Relaxed structures: amorphous SiO2/HfO2 with an oxide layer of 75% Bi and 25% Ge

Each slab has the added oxide between SiO2 below and HfO2 above. Learned potentials melted, quenched and relaxed it. DFT then relaxed only its middle, for up to 12 steps.

A slab (Bi6Ge2Hf24O109Si24), relaxed in r2SCAN:
165
Lattice="10.5 0 0 0 10.5 0 0 0 29" pbc="T T F"
O 6.755 5.609 5.049
O 3.919 6.022 5.039
O 9.316 6.219 5.056
O 10.026 8.776 5.055
O 8.464 3.611 5.223
O 1.366 6.71 5.221
O 8.96 0.891 5.438
Si 8.218 5.173 5.622
Si 10.4 7.28 5.623
O 2.693 2.35 5.736
Si 5.292 5.45 5.722
O 5.055 3.831 5.79
O 0.951 0.298 5.903
Si 9.948 10.167 5.905
Si 8.991 2.382 6.142
Si 2.692 6.386 6.073
O 4.995 1.237 6.43
Si 4.161 2.634 6.407
O 0.071 2.704 6.415
Si 1.38 1.749 6.501
O 3.12 7.67 6.967
O 5.299 9.043 7.041
O 5.401 6.365 7.089
O 2.547 5.173 7.166
O 8.339 5.241 7.241
O 10.437 7.407 7.254
O 9.418 9.768 7.404
O 8.08 2.36 7.496
Si 5.199 0.071 7.556
Si 4.609 7.704 7.624
O 3.86 3.095 7.929
O 1.715 1.569 8.065
O 6.625 0.3 8.264
Si 9.597 8.398 8.254
O 3.906 0.121 8.534
Si 3.162 4.442 8.494
O 8.208 7.57 8.523
Si 8.342 5.941 8.682
Si 7.575 1.535 8.796
O 9.805 5.384 9.083
Si 2.605 0.812 9.164
O 4.296 7.798 9.212
O 7.057 5.232 9.338
O 1.859 4.399 9.438
O 4.382 5.047 9.439
O 8.945 1.296 9.692
O 10.288 8.391 9.713
O 6.593 2.303 9.835
O 1.734 10.193 10.016
Si 0.447 4.857 10.071
Si 5.781 5.236 10.286
O 2.675 1.789 10.51
O 10.35 3.505 10.727
Si 4.323 7.545 10.805
Si 9.546 2.136 10.979
O 0.654 6.175 11.01
O 5.723 6.73 11.001
O 8.572 6.748 11.007
Si 10.085 7.407 11.032
Si 1.686 0.717 11.307
Si 6.651 2.67 11.432
O 6.019 4.172 11.474
O 4.339 8.989 11.55
O 3.261 6.627 11.635
O 0.181 1.183 11.704
O 8.244 2.531 11.878
Bi 7.684 8.15 12.285
O 5.811 1.748 12.412
O 9.94 8.33 12.361
O 2.457 0.147 12.612
Si 3.6 9.508 12.923
Si 2.868 6.658 13.23
O 1.429 6.003 13.52
O 2.764 8.263 13.554
O 7.076 6.84 13.736
O 4.679 9.99 13.98
Bi 4.886 1.71 14.323
O 3.987 6.042 14.257
Bi 0.282 9.795 14.58
O 9.654 0.967 15.08
Ge 1.008 5.482 15.144
Bi 5.601 7.584 15.076
O 6.691 1.126 15.205
O 9.748 5.614 15.277
O 9.2 8.566 15.272
O 1.981 4.067 15.421
Bi 8.328 2.38 15.568
O 5.086 3.47 15.75
Ge 9.046 7.045 16.089
Hf 3.798 4.796 16.215
O 1.708 6.594 16.322
O 1.404 9.872 16.334
O 7.328 7.009 16.471
O 4.884 6.412 16.692
Bi 6.795 10.182 17.481
O 7.978 1.741 17.661
O 9.686 7.101 17.706
O 2.632 4.624 18.017
O 2.651 1.487 18.147
O 7.709 4.688 18.104
O 5.485 1.236 18.231
O 0.089 1.433 18.164
O 5.19 4.584 18.244
Hf 1.361 10.3 18.2
O 0.087 4.648 18.253
Hf 6.429 6.344 18.269
Hf 1.217 6.435 18.271
O 5.684 8.345 18.302
Hf 1.383 3.035 18.648
Hf 6.559 3.032 18.581
O 0.86 8.402 18.707
O 8.27 9.908 19.038
O 3.011 9.842 19.32
O 2.906 6.708 19.455
Hf 9.223 1.29 19.631
Hf 9.111 4.86 19.646
O 8.013 6.725 19.627
Hf 9.5 8.24 19.616
Hf 4.03 1.207 19.683
Hf 3.863 4.821 19.745
Hf 4.275 8.344 19.745
O 8.006 2.977 19.968
O 2.764 3.091 20.092
O 5.324 6.432 20.131
O 0.027 2.987 20.19
O 5.287 2.976 20.18
O 0.037 6.428 20.166
O 0 10.177 20.166
O 5.279 10.085 20.283
O 4.121 1.276 21.825
O 9.371 1.281 21.822
O 4.125 4.777 21.825
O 9.374 4.782 21.824
O 4.127 8.282 21.828
O 9.378 8.274 21.825
O 1.396 1.276 22.018
O 6.645 1.277 22.021
O 1.4 4.777 22.02
O 6.649 4.778 22.019
O 1.404 8.276 22.019
O 6.652 8.275 22.021
Hf 0.282 3.027 22.306
Hf 5.531 3.028 22.308
Hf 0.284 6.527 22.309
Hf 5.535 6.526 22.309
Hf 0.284 10.025 22.305
Hf 5.532 10.025 22.31
Hf 2.867 1.275 23.407
Hf 8.116 1.277 23.407
Hf 2.867 4.774 23.409
Hf 8.119 4.777 23.408
Hf 2.87 8.275 23.41
Hf 8.121 8.276 23.409
O 1.718 3.024 23.835
O 4.158 3.026 23.777
O 6.968 3.028 23.836
O 9.409 3.029 23.775
O 1.721 6.527 23.838
O 4.162 6.524 23.778
O 6.972 6.526 23.838
O 9.412 6.526 23.78
O 1.72 10.025 23.834
O 4.162 10.027 23.782
O 6.97 10.025 23.835
O 9.411 10.029 23.773

A slab (Bi6Ge2Hf24O109Si24), relaxed in r2SCAN:
165
Lattice="10.5 0 0 0 10.5 0 0 0 30" pbc="T T F"
O 10.09 9.16 5.42
O 9.346 1.275 5.505
O 10.116 6.56 5.49
O 9.196 4.045 5.636
O 2.081 8.043 5.73
Si 0.441 7.893 6.002
O 7.469 5.895 6.17
Si 9.2 10.285 6.196
Si 9.087 5.543 6.281
O 4.703 9.292 6.32
O 7.614 9.796 6.293
Si 9.341 2.633 6.425
O 5.853 1.203 6.487
O 4.55 5.86 6.477
Si 3.198 8.731 6.802
Si 6.062 10.117 6.832
O 5.995 3.833 6.948
Si 6.083 5.442 6.944
O 0.166 2.857 7.327
Si 6.465 2.39 7.43
O 8.076 2.392 7.405
O 2.293 9.936 7.396
O 0.282 7.858 7.643
O 10.027 10.475 7.602
O 1.754 5.787 7.745
Si 3.392 6.002 7.678
O 9.614 5.577 7.858
O 3.493 7.612 7.955
Si 1.002 10.329 8.296
O 6.267 6.156 8.387
O 6.15 9.936 8.448
Si 0.398 6.431 8.454
O 3.85 4.76 8.648
O 1.461 1.271 8.877
O 6.029 2.026 8.947
Si 0.568 2.601 8.869
O 1.499 3.75 9.505
Si 6.256 0.56 9.624
O 0.791 9.453 9.624
O 9.717 2.397 9.725
Si 3.016 4.162 9.915
Si 6.391 6.06 9.971
O 0.358 6.598 10.091
O 7.762 0.509 10.258
O 6.473 4.487 10.419
O 5.049 0.316 10.65
O 7.765 6.691 10.563
O 3.732 2.978 10.748
O 5.231 6.98 10.686
Si 8.952 1.482 10.819
O 2.952 5.461 10.858
Si 0.88 9.96 11.152
O 2.4 10.455 11.417
O 10.154 0.532 11.47
O 8.15 2.601 11.706
Si 0.352 7.024 11.704
Si 3.972 0.026 11.824
Si 7.027 3.78 11.802
O 0.727 8.575 11.971
Si 7.877 6.552 12.189
Si 5.101 7.563 12.215
Si 4.145 2.89 12.351
O 4.481 9.066 12.382
O 5.711 3.216 12.521
Si 2.879 5.546 12.465
O 9.413 6.923 12.468
O 1.361 6.126 12.642
O 7.665 5.009 12.655
O 3.973 1.335 12.809
O 6.636 7.445 12.817
O 3.192 4.048 13.046
O 4.03 6.582 12.976
O 6.338 0.327 15.063
O 5.03 3.149 15.408
Bi 0.081 7.22 15.523
O 8.854 6.201 15.911
Bi 4.734 9.066 15.889
Ge 5.402 1.554 15.953
O 3.994 0.518 16.249
O 1.437 5.724 16.166
Bi 8.403 4.292 16.61
Bi 4.566 4.832 16.762
Bi 7.889 10.464 16.839
O 10.352 8.543 17.074
O 2.984 8.599 17.097
O 6.469 8.896 17.117
Bi 1.527 10.38 17.148
O 10.418 3.368 17.164
O 2.838 3.49 17.215
Ge 1.329 4.382 17.25
O 6.582 1.609 17.315
O 6.445 4.351 17.542
O 8.648 4.584 18.784
O 0.144 10.373 18.773
O 4.403 4.633 18.925
O 4.893 7.193 18.891
O 8.106 9.816 18.926
O 2.592 10.448 18.889
O 1.28 4.792 18.99
O 8.292 7.265 18.975
O 8.384 2.039 19.052
O 4.738 2.095 19.123
O 1.316 2.18 19.124
Hf 6.56 2.979 19.212
O 1.348 7.673 19.234
Hf 9.961 8.44 19.239
O 4.983 9.705 19.177
Hf 3.278 8.466 19.268
Hf 6.556 8.382 19.364
Hf 3.047 3.126 19.505
Hf 10.069 3.113 19.468
Hf 1.306 0.518 20.511
Hf 4.828 5.82 20.53
Hf 8.333 5.814 20.483
Hf 8.342 0.54 20.6
Hf 4.734 0.57 20.598
Hf 1.348 6.052 20.639
O 6.565 1.577 20.746
O 6.58 4.33 20.773
O 6.571 6.868 20.797
O 10.021 6.929 20.767
O 3.172 6.959 20.779
O 10.068 1.669 20.909
O 3.023 1.69 20.955
O 3.009 4.437 21.038
O 10.041 4.41 21.005
O 10.016 9.584 20.997
O 3.041 9.597 21.052
O 6.705 9.556 21.055
O 1.311 0.261 22.674
O 4.823 0.256 22.679
O 8.323 0.26 22.676
O 1.306 5.508 22.672
O 4.822 5.505 22.674
O 8.31 5.511 22.675
O 1.312 2.985 22.865
O 4.815 2.979 22.863
O 8.312 2.984 22.867
O 1.317 8.235 22.861
O 4.82 8.232 22.866
O 8.318 8.233 22.872
Hf 3.063 4.098 23.153
Hf 6.563 4.102 23.157
Hf 10.061 4.103 23.156
Hf 3.068 9.351 23.158
Hf 6.571 9.351 23.161
Hf 10.068 9.355 23.159
Hf 1.312 1.518 24.257
Hf 4.816 1.517 24.258
Hf 8.315 1.517 24.258
Hf 1.314 6.768 24.252
Hf 4.817 6.765 24.255
Hf 8.316 6.765 24.259
O 3.065 0.226 24.625
O 6.571 0.227 24.63
O 10.068 0.227 24.632
O 3.064 5.475 24.617
O 6.565 5.476 24.631
O 10.061 5.477 24.627
O 3.064 2.667 24.683
O 6.561 2.668 24.687
O 10.062 2.669 24.685
O 3.065 7.915 24.683
O 6.565 7.917 24.689
O 10.07 7.918 24.685

A slab (Bi6Ge2Hf24O109Si24), relaxed in r2SCAN:
165
Lattice="10.5 0 0 0 10.5 0 0 0 30" pbc="T T F"
O 8.869 8.301 5.477
O 10.175 5.834 5.598
O 0.759 0.532 5.734
O 6.502 7.397 5.724
O 6.655 10.052 5.727
O 0.396 3.266 5.78
O 6.299 2.237 5.863
O 8.28 4 5.878
O 0.887 8.255 6.039
Si 7.415 8.677 6.121
Si 10.03 7.358 6.165
Si 9.808 4.388 6.272
O 5.803 4.938 6.276
Si 6.811 3.659 6.47
Si 0.844 1.93 6.585
Si 6.358 0.833 6.708
Si 0.954 9.727 6.72
Si 6.037 6.415 6.919
O 2.39 1.992 7.148
O 4.859 0.7 7.424
O 2.43 9.941 7.388
O 7.738 0.859 7.607
O 4.779 7.23 7.561
O 9.678 7.114 7.728
O 10.159 9.803 7.742
O 10.222 1.77 7.784
O 7.6 8.695 7.763
Si 3.263 0.778 7.858
O 9.866 4.404 7.887
O 6.827 3.411 8.066
O 7.197 6.24 8.078
Si 9.21 0.554 8.254
Si 8.287 7.394 8.496
O 2.878 5.903 8.628
O 4.265 3.652 8.885
Si 3.914 7.117 8.904
O 1.638 3.692 9.11
Si 5.821 3.457 9.312
Si 0.118 4.227 9.344
O 2.988 8.387 9.308
Si 2.995 4.474 9.377
O 3.167 0.923 9.454
O 8.904 0.455 9.831
O 0.242 5.729 9.963
O 5.965 2.045 10.063
O 8.428 7.633 10.061
O 4.838 6.855 10.247
O 0.366 8.707 10.23
O 6.128 4.638 10.377
O 10.117 3.28 10.597
Si 1.959 8.542 10.554
O 3.481 4.737 10.917
Si 2.882 0.808 11.034
Si 4.933 5.476 11.108
Si 9.552 8.209 11.076
Si 8.586 0.404 11.421
Si 0.762 6.157 11.45
O 2.041 7.174 11.409
O 2.393 9.818 11.428
O 1.72 1.845 11.453
Si 5.765 1.625 11.604
O 4.311 0.935 11.803
O 7.044 0.668 11.892
Si 0.281 2.491 11.93
O 8.897 9.396 11.932
O 10.024 7.027 12.082
O 9.592 1.39 12.187
O 1.191 4.882 12.237
O 5.761 2.869 12.605
O 5.191 5.443 12.709
O 0.512 2.915 13.509
Si 5.12 4.016 13.562
O 3.592 3.614 13.98
Bi 1.663 4.476 14.261
O 6.025 4.021 14.876
O 1.705 9.128 15.16
Bi 3.588 9.867 15.202
Bi 7.831 1.104 15.877
Bi 7.6 5.083 15.867
O 4.482 8.062 15.924
O 8.499 3.088 16.028
O 1.668 3.115 16.215
Bi 3.852 2.747 16.733
O 3.119 0.76 16.833
Bi 0.644 8.797 17.022
O 9.606 0.955 17.055
Hf 10.391 3.02 17.077
O 6.194 1.143 17.164
O 9.846 4.922 17.247
O 6.16 5.322 17.247
Ge 3.805 7.562 17.441
O 2.786 6.169 17.678
O 2.659 8.88 17.782
O 0.553 2.224 18.8
O 3.925 2.253 18.797
O 0.416 7.422 18.774
O 4.963 7.499 18.77
O 0.854 10.095 18.841
O 8.008 9.84 18.87
O 7.993 7.06 18.971
Hf 2.786 0.414 19.087
O 8.007 1.907 19.057
O 7.962 4.585 19.051
O 4.588 10.124 19.094
Hf 6.401 0.541 19.168
O 1.133 4.809 19.177
O 4.341 4.876 19.247
Hf 9.677 5.736 19.196
Hf 6.29 5.752 19.226
Hf 9.604 0.602 19.291
Ge 2.708 5.572 19.465
Hf 7.949 3.227 20.544
Hf 0.898 8.417 20.468
Hf 8.008 8.374 20.474
Hf 4.593 8.54 20.516
Hf 0.961 3.208 20.571
Hf 4.426 3.233 20.551
O 2.692 9.457 20.605
O 6.186 4.271 20.748
O 9.729 4.283 20.728
O 2.675 6.931 20.65
O 6.331 9.554 20.743
O 9.717 9.55 20.71
O 2.565 1.641 20.831
O 6.069 1.743 20.824
O 2.698 4.254 20.945
O 6.167 7.018 20.949
O 9.733 1.732 20.982
O 9.732 6.98 20.975
O 0.926 2.826 22.595
O 4.43 2.821 22.594
O 7.934 2.825 22.599
O 0.93 8.077 22.607
O 4.432 8.072 22.604
O 7.937 8.074 22.603
O 0.934 0.296 22.795
O 4.435 0.294 22.789
O 7.938 0.297 22.793
O 0.933 5.549 22.803
O 4.429 5.545 22.793
O 7.935 5.548 22.798
Hf 2.684 1.411 23.075
Hf 6.186 1.412 23.078
Hf 9.685 1.416 23.081
Hf 2.683 6.663 23.09
Hf 6.182 6.662 23.084
Hf 9.684 6.666 23.091
Hf 0.931 4.074 24.185
Hf 4.43 4.074 24.18
Hf 7.932 4.076 24.185
Hf 0.934 9.33 24.19
Hf 4.436 9.328 24.185
Hf 7.937 9.328 24.185
O 2.68 2.781 24.546
O 6.181 2.781 24.551
O 9.682 2.783 24.555
O 2.684 5.222 24.618
O 6.179 5.223 24.608
O 9.681 5.225 24.617
O 2.684 8.035 24.561
O 6.187 8.032 24.555
O 9.683 8.036 24.565
O 2.687 10.477 24.608
O 6.185 10.474 24.606
O 9.685 10.479 24.613

A slab (Bi6Ge2Hf24O109Si24), relaxed in r2SCAN:
165
Lattice="10.5 0 0 0 10.5 0 0 0 29" pbc="T T F"
O 4.819 0.511 5.059
O 2.461 5.691 5.223
O 5.513 8.206 5.211
O 1.726 8.403 5.326
O 7.354 10.024 5.327
O 10.147 10.12 5.299
O 2.208 0.648 5.387
O 3.628 3.132 5.413
O 5.112 5.533 5.4
O 7.657 6.452 5.364
O 10.402 6.494 5.593
Si 3.611 1.467 5.736
Si 5.764 9.775 5.654
Si 3.704 4.766 5.826
Si 6.106 6.777 5.803
Si 1.202 9.896 5.806
Si 1.471 6.856 5.86
Si 8.765 9.824 6.144
Si 8.962 6.721 6.335
O 8.879 8.307 6.74
O 8.666 0.412 7.333
O 3.866 1.414 7.336
O 5.441 9.821 7.261
O 3.632 4.993 7.446
O 6.324 6.992 7.408
O 1.096 9.805 7.41
O 8.414 3.063 7.481
O 1.766 6.825 7.469
O 8.94 5.704 7.614
Si 7.987 1.631 8.13
Si 5.03 0.634 8.153
O 6.371 1.542 8.203
Si 3.048 6.274 8.291
Si 8.961 4.293 8.411
O 4.09 7.516 8.489
O 0.04 3.918 8.772
Si 5.706 7.469 8.796
Si 0.705 10.133 8.948
O 0.573 1.272 9.048
O 6.447 8.82 9.207
O 9.89 9.289 9.226
O 4.418 0.578 9.682
O 8.434 1.491 9.727
Si 0.612 2.72 9.735
O 8.04 4.51 9.712
O 2.531 5.67 9.678
O 6.168 6.358 9.905
O 1.715 9.648 10.167
Bi 8.14 9.198 10.335
O 2.087 2.978 10.463
O 8.806 6.856 10.522
Si 7.528 5.774 10.582
O 6.478 0.572 11.132
Si 2.182 6.173 11.149
O 0.938 7.199 11.127
O 4.689 9.056 11.145
Si 4.932 0.144 11.179
O 10.36 3.016 11.213
Si 7.793 1.558 11.26
O 7.389 3.004 11.68
O 3.563 6.729 11.76
Si 1.482 9.598 11.774
Si 1.316 3.442 11.854
Ge 9.875 7.281 12.012
O 1.707 4.976 12.12
O 7.163 5.592 12.15
O 1.429 0.661 12.187
O 8.609 0.665 12.343
Si 4.042 8.154 12.328
O 8.335 8.223 12.536
O 0.066 9.04 12.485
O 4.463 0.666 12.723
O 2.66 8.948 12.669
Bi 6.094 3.613 13.21
O 1.514 2.883 13.359
O 9.839 6.23 13.368
O 5.211 8.063 13.394
Si 1.304 1.298 13.672
Hf 6.899 7.043 13.673
Hf 9.085 9.9 13.813
O 5.443 5.578 14.048
Si 4.134 0.612 14.378
O 10.453 0.882 14.382
O 7.665 3.503 14.502
O 2.543 0.843 14.596
O 7.565 8.745 14.735
O 2.804 7.232 14.917
Bi 0.635 5.669 15.005
O 4.923 1.801 15.164
O 4.438 9.76 15.246
O 7.793 6.257 15.294
Bi 4.063 5.303 15.603
Ge 3.652 8.354 15.927
O 9.429 9.737 15.851
Hf 7.822 4.41 16.214
O 10.426 7.249 16.181
O 5.773 4.257 16.443
O 9.922 4.382 16.37
Hf 8.451 7.961 16.404
O 4.83 7.128 16.589
Bi 0.3 0.212 17.198
Hf 5.296 2.255 17.172
O 1.905 5.683 17.247
O 2.61 8.85 17.313
O 7.266 2.506 17.516
O 1.539 2.396 17.711
O 7.758 6.053 17.735
O 7.312 8.916 17.687
Hf 1.072 7.384 18.033
Hf 0.779 4.198 18.118
O 4.238 0.819 18.326
O 4.218 3.417 18.276
O 9.995 8.752 18.285
O 9.345 0.75 18.619
Bi 5.643 6.631 18.724
O 9.531 3.711 19.012
O 10.462 6.059 18.979
O 4.979 8.488 19.187
Hf 2.904 2.285 19.261
Hf 8.142 2.293 19.332
Hf 8.268 9.445 19.288
Hf 3.337 9.484 19.306
Hf 8.619 5.572 19.488
O 2.043 7.919 19.699
O 2.017 0.502 19.822
O 1.836 3.942 19.818
O 7.165 0.559 19.874
O 7.204 4.111 19.88
O 7.499 7.46 19.879
O 3.231 2.328 21.484
O 8.484 2.329 21.502
O 3.226 5.827 21.483
O 8.479 5.832 21.501
O 3.232 9.341 21.485
O 8.488 9.338 21.502
O 0.701 2.328 21.688
O 5.958 2.331 21.694
O 0.699 5.827 21.684
O 5.953 5.832 21.688
O 0.704 9.33 21.689
O 5.959 9.333 21.693
Hf 1.819 0.58 21.97
Hf 7.073 0.582 21.987
Hf 1.815 4.078 21.967
Hf 7.069 4.081 21.984
Hf 1.813 7.579 21.966
Hf 7.068 7.582 21.985
Hf 4.478 2.33 23.074
Hf 9.736 2.326 23.084
Hf 4.477 5.83 23.072
Hf 9.733 5.827 23.083
Hf 4.481 9.333 23.073
Hf 9.738 9.328 23.085
O 3.187 0.585 23.445
O 3.184 4.082 23.441
O 3.184 7.582 23.435
O 0.385 0.578 23.505
O 5.628 0.58 23.506
O 8.442 0.581 23.463
O 0.38 4.077 23.502
O 5.624 4.083 23.502
O 8.438 4.08 23.458
O 0.381 7.575 23.5
O 5.623 7.581 23.503
O 8.438 7.581 23.458

A slab (Bi6Ge2Hf24O109Si24), relaxed in r2SCAN:
165
Lattice="10.5 0 0 0 10.5 0 0 0 30" pbc="T T F"
O 3.666 2.724 5.55
O 3.032 5.545 5.473
O 1.016 7.548 5.507
O 10.329 9.98 5.698
O 8.821 7.913 5.774
O 4.324 0.111 5.934
O 6.169 8.656 5.898
O 1.853 0.997 6.081
O 6.963 6.157 6.138
O 3.54 8.05 6.136
O 9.912 2.078 6.194
Si 3.625 4.202 6.239
Si 2.386 6.914 6.155
Si 10.304 8.427 6.176
Si 3.38 1.358 6.401
Si 7.364 7.682 6.441
Si 0.332 0.782 6.517
Si 4.714 9.126 6.479
O 7.902 3.769 6.626
O 5.187 4.408 6.607
O 10.488 4.592 6.918
Si 6.7 4.818 6.984
Si 9.413 3.357 7.062
O 2.556 3.998 7.463
O 1.871 6.428 7.639
O 10.494 8.426 7.806
Si 1.29 4.928 7.874
O 3.558 1.579 8.008
O 7.48 7.823 8.041
O 0.295 0.471 8.12
O 4.841 9.188 8.08
O 9.469 2.91 8.622
O 6.757 5.049 8.595
Si 10.331 9.633 8.896
O 4.723 3.605 9.222
Si 4.227 2.041 9.395
O 1.032 4.463 9.383
O 8.828 9.399 9.506
Si 7.654 8.275 9.596
Si 5.004 9.708 9.61
O 5.284 0.823 9.659
Si 10.13 3.78 9.834
Si 5.77 4.715 9.809
O 9.225 5.099 10
O 6.331 8.993 10.176
O 0.667 9.781 10.241
O 4.974 5.99 10.433
O 3.714 9.285 10.52
O 3.34 2.096 10.748
O 7.888 7.068 10.702
O 6.873 4.454 10.992
Si 8.147 5.501 11.114
O 10.285 2.936 11.174
O 3.365 4.523 11.761
Si 0.472 9.893 11.828
Si 4.255 5.875 11.898
Si 3.127 8.791 11.97
Si 3.643 2.962 12.089
O 3.386 7.205 12.104
O 1.488 8.682 12.227
O 0.999 0.74 12.49
O 9.483 9.621 12.459
O 5.222 2.818 12.623
O 8.772 5.126 12.586
Bi 9.18 2.934 12.926
O 3.632 9.785 13.127
O 2.812 2.484 13.348
O 5.11 5.777 13.284
Bi 0.259 6.559 13.546
Bi 2.31 0.667 14.134
Si 9.097 9.458 14.05
Si 5.428 2.689 14.231
O 2.101 5.102 14.227
O 0.253 2.857 14.32
O 8.988 7.857 14.316
O 7.803 10.334 14.486
O 5.11 1.153 14.691
O 7.038 2.991 14.673
O 10.392 9.997 14.95
O 1.385 7.605 14.961
Bi 3.99 5.618 15.074
O 4.543 3.648 15.165
Ge 0.973 4.148 15.255
O 10.184 5.382 15.273
Bi 6.313 0.055 15.958
Ge 0.616 8.745 15.993
Si 7.382 3.259 16.265
Bi 7.973 6.753 16.34
O 1.978 3.657 16.595
O 8.934 3.284 16.709
O 6.526 4.517 16.841
O 2.058 9.287 16.812
O 6.271 7.986 16.993
O 9.739 8.224 16.989
O 6.699 1.992 17.105
O 4.045 2.195 18.431
O 8.355 6.689 18.43
O 0.706 2.128 18.505
O 4.135 4.72 18.523
O 4.257 9.99 18.543
Hf 2.351 3.375 18.568
Hf 5.737 3.407 18.576
Hf 9.559 3.355 18.631
O 0.581 4.693 18.614
Hf 2.374 8.928 18.727
Hf 5.734 8.555 18.847
O 7.658 9.558 18.782
O 0.491 9.935 18.769
O 7.67 4.021 19.038
O 3.823 7.519 19.105
Hf 9.515 8.459 19.082
O 1.004 7.486 19.177
O 6.053 1.8 19.928
O 9.166 1.768 19.895
O 6.103 6.989 20.048
Hf 0.61 0.847 20.125
Hf 4.149 0.865 20.064
Hf 7.738 5.728 20.14
Hf 7.611 0.5 20.214
Hf 0.54 5.865 20.226
Hf 4.269 5.862 20.151
O 2.4 1.986 20.301
O 2.436 9.935 20.548
O 5.8 4.534 20.579
O 9.496 4.509 20.633
O 2.411 4.906 20.552
O 9.353 7.078 20.584
O 5.837 9.824 20.642
O 9.389 9.851 20.705
O 0.646 0.525 22.289
O 4.153 0.527 22.284
O 7.656 0.521 22.293
O 0.642 5.773 22.289
O 4.152 5.772 22.285
O 7.648 5.771 22.289
O 0.646 3.248 22.477
O 7.647 3.244 22.478
O 4.149 3.251 22.478
O 0.651 8.5 22.48
O 4.155 8.502 22.469
O 7.657 8.497 22.48
Hf 2.397 4.368 22.771
Hf 5.901 4.369 22.772
Hf 9.396 4.367 22.771
Hf 2.404 9.62 22.767
Hf 5.907 9.62 22.767
Hf 9.403 9.62 22.778
Hf 0.649 1.784 23.87
Hf 4.151 1.785 23.867
Hf 7.649 1.783 23.873
Hf 0.647 7.034 23.869
Hf 4.15 7.037 23.862
Hf 7.65 7.032 23.871
O 2.405 0.496 24.234
O 5.901 0.496 24.236
O 9.404 0.495 24.25
O 2.398 5.748 24.235
O 5.901 5.746 24.241
O 9.398 5.743 24.241
O 2.398 2.937 24.298
O 5.898 2.937 24.302
O 9.397 2.935 24.298
O 2.404 8.187 24.292
O 5.899 8.188 24.292
O 9.4 8.185 24.305
